Relaxed structures: CsGaRe2O6

The amount of N in CsGaRe2O6 was varied, by putting it in place of one O atom (4-fold site) in cells of 20 and 10 atoms. In each cell the atoms and the lattice relaxed.

CsGaRe2O6 (P4/mmm), spin-polarized, relaxed in PBEsol (VASP):
{"group": "P4/mmm", "cell": {"a": 5.929, "c": 3.792}, "sites": [["Cs", "1d", 0.5, 0.5, 0.5], ["Ga", "1a", 0, 0, 0], ["O", "2e", 0, 0.5, 0.5], ["O", "4j", 0.2229, 0.2229, 0], ["Re", "2f", 0, 0.5, 0]]}

N substituting for O (4-fold site) in CsGaRe2O6 (P4/mmm), 8.33% N, spin-polarized, relaxed in PBEsol (VASP):
{"group": "Fmmm", "cell": {"a": 7.601, "b": 11.827, "c": 11.858}, "sites": [["Cs", "8i", 0, 0, 0.2525], ["Ga", "8e", 0.25, 0.25, 0], ["N", "4a", 0, 0, 0], ["O", "4b", 0, 0, 0.5], ["O", "8c", 0, 0.25, 0.25], ["O", "32p", 0.2497, 0.1386, 0.3878], ["Re", "8f", 0.25, 0.25, 0.25], ["Re", "8g", 0.2433, 0, 0]]}

N substituting for O (4-fold site) in CsGaRe2O6 (P4/mmm), 16.7% N, spin-polarized, relaxed in PBEsol (VASP):
10
Lattice="0 3.7957 0 5.9216 0 0 0 0 -5.9407" pbc="T T T"
O 1.31 0 -4.601
O 4.612 0 -4.601
Re 0 0 -2.97
O 0 1.898 -2.97
Cs 2.961 1.898 -2.97
O 1.31 0 -1.34
O 4.612 0 -1.34
Ga 0 0 0
Re 2.961 0 0
N 2.961 1.898 0
